Relaxed structures: Pnma Sb2S3(100) on P4/nmm BiOBr(001)

1 cell of Sb2S3(100) on 3 of BiOBr(001), with [010] along [100]; the film is strained by +5.0% and +2.3% in the plane and −2.1% along its normal. The learned potential PET-MAD placed the film on the substrate, for up to three pairs of terminations. DFT then relaxed up to 6 Å on each side of the interface, with the rest of the substrate held and the rest of the film rigid, and the same atoms of each slab alone.

The interface (18 Bi, 18 Br, 18 O, 24 S and 16 Sb atoms), relaxed in r2SCAN+rVV10:
94
Lattice="3.9257 0 0 0 11.7771 0 0 0 60.48" pbc="T T F"
Br 1.959 0.004 7.293
Br 1.959 3.93 7.293
Br 1.959 7.856 7.293
Bi 3.92 1.962 8.886
Bi 3.92 5.888 8.886
Bi 3.92 9.814 8.886
O 3.923 0.003 10.128
O 1.96 1.964 10.128
O 3.923 3.929 10.128
O 1.96 5.89 10.128
O 3.923 7.854 10.128
O 1.96 9.815 10.128
Bi 1.96 0.003 11.373
Bi 1.96 3.929 11.373
Bi 1.96 7.854 11.373
Br 0 1.963 12.914
Br 0 5.889 12.914
Br 0 9.814 12.914
Br 1.963 0 15.467
Br 1.963 3.926 15.467
Br 1.963 7.851 15.467
Bi 0 1.963 17.015
Bi 0 5.889 17.015
Bi 0 9.814 17.015
O 0 0 18.264
O 1.963 1.963 18.264
O 0 3.926 18.264
O 1.963 5.889 18.264
O 0 7.851 18.264
O 1.963 9.814 18.264
Bi 1.963 0 19.512
Bi 1.963 3.926 19.512
Bi 1.963 7.851 19.512
Br 0 1.963 21.06
Br 0 5.889 21.06
Br 0 9.814 21.06
Br 1.963 0 23.613
Br 1.963 3.926 23.613
Br 1.963 7.851 23.613
Bi 3.924 1.959 25.169
Bi 3.924 5.892 25.152
Bi 3.924 9.81 25.158
O 1.962 1.964 26.403
O 3.925 3.933 26.4
O 1.962 5.886 26.394
O 3.924 7.845 26.397
O 1.961 9.81 26.393
O 3.924 11.772 26.401
Bi 1.961 3.942 27.632
Bi 1.963 7.854 27.649
Bi 1.96 11.755 27.646
Br 0.002 1.973 29.184
Br 3.919 9.797 29.163
Br 3.924 5.883 29.253
S 1.876 11.461 31.909
Sb 3.832 1.38 32.611
S 3.834 8.521 32.656
S 1.873 3.231 33.571
Sb 1.872 9.7 33.742
Sb 3.834 5.627 34.462
S 3.834 0.518 34.882
S 1.871 6.934 35.448
Sb 1.871 2.303 35.84
S 3.835 4.108 36.435
S 1.868 9.913 37.466
Sb 3.835 8.147 38.091
S 3.834 1.008 38.371
S 1.871 6.373 39.13
Sb 1.871 11.517 39.395
Sb 3.834 3.95 40.088
S 3.833 9.104 40.35
S 1.872 2.696 41.123
Sb 1.874 7.322 41.396
S 3.835 5.555 42.02
S 1.871 11.439 43.062
Sb 3.827 1.424 43.695
S 3.833 8.572 43.975
S 1.867 3.202 44.729
Sb 1.87 9.839 44.996
Sb 3.831 5.617 45.695
S 3.831 0.473 45.962
S 1.867 6.88 46.718
Sb 1.864 2.257 46.992
S 3.831 4.02 47.635
S 1.867 9.975 48.659
Sb 3.829 8.192 49.291
S 3.836 1.033 49.649
S 1.874 6.444 50.276
Sb 1.873 11.494 50.627
Sb 3.831 3.809 51.362
S 3.836 9.147 51.544
S 1.868 2.678 52.476
Sb 1.872 7.274 52.556
S 3.834 5.581 53.187

The strained slab of Pnma Sb2S3(100) alone (24 S and 16 Sb atoms), relaxed in r2SCAN+rVV10:
40
Lattice="3.9257 0 0 0 11.7771 0 0 0 34.56" pbc="T T F"
S 1.86 11.404 6.64
Sb 3.822 1.328 7.277
S 3.825 8.506 7.375
S 1.859 3.183 8.282
Sb 1.861 9.659 8.483
Sb 3.824 5.582 9.2
S 3.822 0.498 9.559
S 1.861 6.886 10.186
Sb 1.855 2.255 10.545
S 3.824 4.054 11.16
S 1.857 9.859 12.197
Sb 3.825 8.093 12.823
S 3.823 0.954 13.103
S 1.86 6.319 13.862
Sb 1.86 11.463 14.127
Sb 3.823 3.896 14.82
S 3.823 9.051 15.082
S 1.861 2.642 15.854
Sb 1.864 7.268 16.128
S 3.824 5.501 16.752
S 1.861 11.385 17.794
Sb 3.816 1.37 18.427
S 3.822 8.518 18.706
S 1.856 3.148 19.46
Sb 1.859 9.785 19.727
Sb 3.82 5.563 20.427
S 3.82 0.419 20.693
S 1.856 6.826 21.45
Sb 1.854 2.203 21.724
S 3.821 3.966 22.367
S 1.857 9.921 23.391
Sb 3.818 8.138 24.022
S 3.825 0.979 24.381
S 1.863 6.39 25.008
Sb 1.862 11.44 25.358
Sb 3.821 3.755 26.094
S 3.825 9.093 26.276
S 1.858 2.624 27.208
Sb 1.861 7.22 27.288
S 3.824 5.527 27.919
